Relaxed point defects in Hg2GeSiP4 (I-4)

Each is one defect in a periodic cell, named by the atoms that it adds and removes. Nearby atoms may have rearranged, and its site needn't be the most stable one. Unless it was free, the lattice is the bulk crystal's, which may come from another functional.

Hg in place of one P atom (Ge6Hg13P23Si6, charge +2, atomic moments summing to 0.6 μB), relaxed in r2SCAN:
48
Lattice="2.8454 -8.5362 -5.3742 2.8454 8.5362 -5.3742 8.5362 -2.8454 5.3742" pbc="T T T"
Hg 5.566 -2.972 -8.175
Si 8.516 -0.051 -8.124
Hg 5.647 2.838 -8.055
P 7.166 -1.39 -6.939
P 4.22 1.16 -6.776
P 4.195 -4.488 -6.729
Ge 5.702 -0.221 -5.603
Ge 5.647 -5.698 -5.36
Hg 8.437 -2.76 -5.267
Hg 2.863 2.763 -5.328
P 4.484 -1.484 -4.059
P 4.457 -7.154 -3.981
P 6.878 -4.256 -3.99
P 12.592 -4.221 -4.022
P 10.201 -1.496 -4.02
Hg 6.785 1.449 -3.983
P 4.521 4.206 -4.025
Hg 8.525 -5.703 -2.691
Si 11.365 -2.894 -2.681
Si 5.678 -2.849 -2.722
Hg 2.904 0.02 -2.726
Hg 8.84 -0.133 -2.432
Si 5.656 3.088 -2.446
P 10.018 -9.767 -1.36
P 7.073 -7.426 -1.4
P 4.31 -4.087 -1.379
P 9.956 -4.066 -1.369
P 1.434 -1.622 -1.41
P 7.051 -1.592 -1.41
P 4.299 1.689 -1.366
P 10.036 1.703 -1.321
P 7.099 4.21 -1.234
Hg 6.031 -5.544 -0.234
Ge 8.561 -8.566 -0.006
Hg 11.317 -5.707 0.005
Ge 2.86 -2.842 -0.02
Ge 8.523 -2.806 -0.01
Hg 0.051 -0.025 -0.007
Hg 5.682 0.038 -0.02
Ge 8.509 2.862 0.039
P 4.077 -1.381 1.327
P 9.711 -7.086 1.385
P 7.322 -4.231 1.433
P 9.728 -1.383 1.403
P 7.307 1.382 1.383
Si 8.552 -5.665 2.677
Hg 5.658 -2.777 2.714
Si 8.512 -0.002 2.697

Hg in place of one P atom (Ge6Hg13P23Si6, charge -2, atomic moments summing to 0.5 μB), loosely relaxed in r2SCAN:
48
Lattice="2.8454 -8.5362 -5.3742 2.8454 8.5362 -5.3742 8.5362 -2.8454 5.3742" pbc="T T T"
Hg 5.551 -2.897 -8.118
Si 8.535 -0.084 -8.072
Hg 5.663 2.875 -7.881
P 7.107 -1.333 -6.873
P 4.163 1.111 -6.786
P 4.14 -4.488 -6.713
Ge 5.661 -0.127 -5.493
Ge 11.41 -0.087 -5.413
Hg 2.924 8.467 -5.359
Ge 5.549 -5.712 -5.285
Hg 8.382 -2.797 -5.286
Hg 2.937 2.772 -5.308
Ge 5.716 5.626 -5.345
Hg 8.728 2.556 -5.143
P 4.401 -1.53 -4.05
P 6.779 -4.228 -3.951
P 12.546 -4.235 -4.025
P 10.171 -1.513 -4.049
P 4.413 -7.185 -3.88
Hg 6.644 1.432 -3.879
P 4.449 4.271 -3.94
Hg 8.771 0.145 -2.797
Hg 8.484 -5.653 -2.699
Si 11.323 -2.873 -2.733
Si 5.594 -2.837 -2.651
Hg 2.919 0.047 -2.702
Hg 8.513 5.633 -2.692
Si 11.405 2.853 -2.643
Si 5.588 2.991 -2.46
P 7.144 -7.433 -1.453
P 7.104 -1.56 -1.502
P 10.044 -9.823 -1.385
P 9.955 -4.059 -1.385
P 1.48 -1.661 -1.384
P 4.212 1.723 -1.256
P 10.083 1.667 -1.268
P 4.406 -4.146 -1.224
P 7.031 4.167 -1.225
Hg 5.719 0.001 -0.068
Ge 8.491 -2.812 -0.031
Ge 8.514 2.84 -0.001
Hg 11.251 -5.741 0.078
P 4.077 -1.403 1.34
P 9.687 -7.155 1.436
P 7.389 -4.298 1.403
P 9.733 -1.38 1.371
P 7.313 1.39 1.383
Si 8.521 -0.02 2.677

Hg in place of one Ge atom (Ge5Hg13P24Si6, charge -2), loosely relaxed in r2SCAN:
48
Lattice="2.8454 -8.5362 -5.3742 2.8454 8.5362 -5.3742 8.5362 -2.8454 5.3742" pbc="T T T"
Hg 5.681 -0.007 -10.678
Hg 5.721 -2.859 -8.119
Hg 5.655 2.85 -8.087
P 7.223 -1.263 -6.923
P 4.129 1.272 -6.88
P 4.235 -4.471 -6.773
Ge 5.698 -5.691 -5.401
Hg 8.472 -2.806 -5.413
Hg 5.687 -0.007 -5.409
Ge 11.334 0.006 -5.4
Hg 2.852 2.78 -5.383
Ge 5.703 5.641 -5.396
Hg 2.881 -2.87 -5.309
Hg 8.542 2.8 -5.257
P 4.519 -7.154 -4.009
P 6.874 -4.221 -4.007
P 12.532 -4.207 -3.972
P 10.083 -1.434 -4.046
P 4.519 4.18 -4.021
P 4.427 -1.543 -3.883
P 6.953 1.49 -3.865
Si 5.741 -8.608 -2.766
Hg 8.522 -5.655 -2.66
Si 5.629 -2.904 -2.656
Si 11.304 -2.774 -2.732
Si 11.378 2.845 -2.669
Si 5.767 2.877 -2.668
Hg 2.859 -0.02 -2.641
Hg 8.571 0.046 -2.621
P 9.998 -9.737 -1.362
P 7.052 -7.331 -1.411
P 10.022 -4.054 -1.369
P 7.091 -1.687 -1.399
P 4.334 1.668 -1.393
P 4.315 -4.155 -1.338
P 1.374 -1.65 -1.338
P 10.029 1.668 -1.311
P 7.076 4.109 -1.326
Hg 5.754 0.014 -0.06
Ge 8.545 -2.859 -0.006
Ge 8.533 2.877 -0.005
P 9.681 -7.062 1.347
P 4.123 -1.402 1.278
P 7.35 -4.295 1.398
P 9.732 -1.396 1.403
P 7.331 1.406 1.378
Hg 5.692 -2.835 2.69
Si 8.528 0.004 2.684

Hg in place of one Ge atom (Ge5Hg13P24Si6, charge -1, atomic moments summing to 0.6 μB), relaxed in r2SCAN:
48
Lattice="2.8454 -8.5362 -5.3742 2.8454 8.5362 -5.3742 8.5362 -2.8454 5.3742" pbc="T T T"
Hg 5.682 0.003 -10.69
Hg 5.693 -2.895 -8.136
P 7.186 -1.249 -6.966
P 4.145 1.263 -6.912
P 4.23 -4.472 -6.765
Ge 5.704 -5.684 -5.4
Hg 8.439 -2.77 -5.431
Hg 5.706 0.009 -5.364
Ge 11.343 0.002 -5.402
Hg 2.869 2.767 -5.377
Ge 5.706 5.646 -5.391
Hg 2.875 -2.869 -5.311
Hg 8.553 2.807 -5.276
P 4.522 -7.15 -4.02
P 6.88 -4.207 -4.011
P 12.546 -4.215 -3.985
P 10.09 -1.434 -4.046
P 4.527 4.169 -4.02
P 4.406 -1.53 -3.883
P 6.969 1.518 -3.858
Si 5.747 -8.592 -2.778
Hg 2.831 -5.675 -2.737
Hg 8.51 -5.654 -2.669
Si 5.635 -2.891 -2.658
Si 11.3 -2.81 -2.74
Si 11.381 2.839 -2.662
Hg 2.845 -0.018 -2.626
Hg 8.574 0.021 -2.612
Si 5.755 2.878 -2.633
P 10.001 -9.742 -1.366
P 7.052 -7.329 -1.406
P 10.015 -4.066 -1.369
P 7.087 -1.68 -1.392
P 4.331 1.657 -1.378
P 4.317 -4.147 -1.344
P 1.369 -1.657 -1.329
P 10.014 1.653 -1.317
P 7.079 4.126 -1.315
Ge 8.552 -2.859 -0.004
Hg 5.754 0.01 -0.042
Ge 8.522 2.87 0.01
P 4.124 -1.41 1.29
P 9.687 -7.067 1.353
P 7.354 -4.299 1.394
P 9.74 -1.397 1.404
P 7.324 1.404 1.389
Hg 5.703 -2.839 2.687
Si 8.53 0.003 2.685

Si in place of one Hg atom (Ge6Hg11P24Si7, charge +2), relaxed in r2SCAN:
48
Lattice="2.8454 -8.5362 -5.3742 2.8454 8.5362 -5.3742 8.5362 -2.8454 5.3742" pbc="T T T"
Hg 5.736 -2.816 -8.057
Si 8.494 -0.075 -8.06
Hg 5.655 2.861 -8.064
P 4.23 -4.449 -6.787
P 7.151 -1.246 -6.688
P 4.249 1.225 -6.746
Ge 5.646 -5.714 -5.452
Hg 2.85 -2.836 -5.365
Ge 5.67 -0.006 -5.368
Hg 8.519 2.832 -5.365
Hg 2.875 2.852 -5.364
Hg 8.513 -2.94 -5.316
Ge 11.355 -0.032 -5.344
Ge 5.672 5.727 -5.337
P 4.337 -7.267 -4.1
P 12.734 -4.117 -4.108
P 6.809 -4.305 -3.974
P 4.448 -1.455 -3.982
P 10.139 -1.474 -3.99
P 6.883 1.459 -4.007
P 4.48 4.242 -3.99
Hg 8.526 -5.681 -2.674
Si 5.653 -2.854 -2.693
Si 11.426 -2.792 -2.716
Hg 2.858 0.043 -2.678
Hg 8.493 0.003 -2.69
Si 5.695 2.842 -2.692
Si 11.322 2.88 -2.708
Hg 8.557 5.656 -2.679
P 7.071 -7.35 -1.415
P 10.051 -4.071 -1.442
P 4.246 -4.038 -1.389
P 7.064 -1.648 -1.392
P 4.33 1.621 -1.36
P 10.015 1.605 -1.409
P 7.087 4.048 -1.365
P 10.119 -9.868 -1.283
P 1.264 -1.488 -1.29
Ge 8.569 -2.85 -0.075
Ge 8.594 2.831 -0.056
Si 0.001 0.006 -0.003
Hg 5.765 0.022 0.032
P 7.327 -4.284 1.314
P 9.77 -1.404 1.329
P 9.731 -7.047 1.371
P 4.088 -1.379 1.396
P 7.387 1.413 1.421
Si 8.61 -0.036 2.667

Si in place of one Hg atom (Ge6Hg11P24Si7, charge +1, atomic moments summing to 0.5 μB), relaxed in r2SCAN:
48
Lattice="2.8454 -8.5362 -5.3742 2.8454 8.5362 -5.3742 8.5362 -2.8454 5.3742" pbc="T T T"
Hg 5.747 -2.803 -8.089
Si 8.464 -0.058 -8.095
P 4.233 -4.445 -6.806
P 7.149 -1.235 -6.696
P 4.247 1.226 -6.746
Ge 5.63 -5.72 -5.455
Hg 2.843 -2.844 -5.365
Ge 5.669 -0.005 -5.364
Hg 8.517 2.845 -5.353
Hg 8.537 -2.92 -5.325
Hg 2.874 2.845 -5.337
P 4.301 -7.288 -4.149
P 12.744 -4.092 -4.13
P 6.826 -4.299 -4.008
P 4.449 -1.462 -3.974
P 10.153 -1.441 -4.009
P 6.884 1.456 -3.99
P 4.511 4.224 -3.985
Hg 2.8 -5.679 -2.729
Hg 8.518 -5.687 -2.675
Si 5.671 -2.871 -2.703
Si 11.431 -2.779 -2.742
Hg 8.515 0.006 -2.68
Si 5.693 2.829 -2.672
Hg 2.824 -0.002 -2.642
P 10.055 -4.063 -1.456
P 6.987 -7.296 -1.434
P 4.298 -4.095 -1.404
P 7.07 -1.658 -1.39
P 4.318 1.607 -1.354
P 10.025 1.614 -1.39
P 7.099 4.042 -1.367
P 10.099 -9.805 -1.214
P 1.311 -1.553 -1.213
Ge 8.567 -2.865 -0.062
Ge 8.47 -8.484 -0.026
Ge 2.887 -2.874 0.008
Hg 5.743 -0.004 0.043
Ge 8.598 2.838 -0.038
P 9.7 -7.021 1.378
P 7.324 -4.281 1.35
P 4.081 -1.404 1.414
P 9.763 -1.414 1.352
P 7.38 1.403 1.419
Si 8.505 -5.635 2.704
Si 8.582 -0.045 2.688
Hg 5.75 -2.83 2.751
Si 8.533 -2.854 5.26

Ge in place of one Hg atom (Ge7Hg11P24Si6, charge +2), relaxed in r2SCAN:
48
Lattice="2.8454 -8.5362 -5.3742 2.8454 8.5362 -5.3742 8.5362 -2.8454 5.3742" pbc="T T T"
Hg 5.74 -2.834 -8.051
Si 8.504 -0.064 -8.056
Hg 5.649 2.871 -8.052
P 4.23 -4.46 -6.778
P 4.244 1.221 -6.751
P 7.152 -1.244 -6.701
Ge 5.663 -5.706 -5.442
Hg 2.855 -2.839 -5.365
Ge 5.674 -0.005 -5.376
Hg 2.869 2.847 -5.363
Hg 8.524 2.832 -5.361
Ge 2.845 8.534 -5.373
Hg 8.522 -2.921 -5.324
Ge 11.356 -0.02 -5.347
Ge 5.681 5.709 -5.342
P 4.374 -7.221 -4.061
P 12.69 -4.168 -4.063
P 6.83 -4.29 -3.979
P 4.455 -1.454 -3.989
P 10.145 -1.468 -3.992
P 6.887 1.456 -4.01
P 4.481 4.234 -3.994
Hg 8.529 -5.674 -2.675
Si 5.659 -2.852 -2.697
Si 11.409 -2.8 -2.707
Hg 2.868 0.048 -2.686
Hg 8.497 0.003 -2.689
Si 5.696 2.838 -2.696
Si 11.325 2.869 -2.71
Hg 8.545 5.655 -2.686
P 7.076 -7.344 -1.41
P 10.041 -4.07 -1.425
P 4.26 -4.042 -1.387
P 7.065 -1.647 -1.392
P 4.332 1.624 -1.361
P 10.012 1.605 -1.404
P 7.079 4.05 -1.37
P 10.077 -9.831 -1.32
P 1.313 -1.529 -1.329
Ge 8.561 -2.848 -0.064
Ge 8.575 2.829 -0.059
Hg 5.754 0.011 0.027
P 7.326 -4.286 1.324
P 9.762 -1.402 1.339
P 9.731 -7.048 1.369
P 4.078 -1.381 1.392
P 7.37 1.414 1.409
Si 8.597 -0.021 2.658
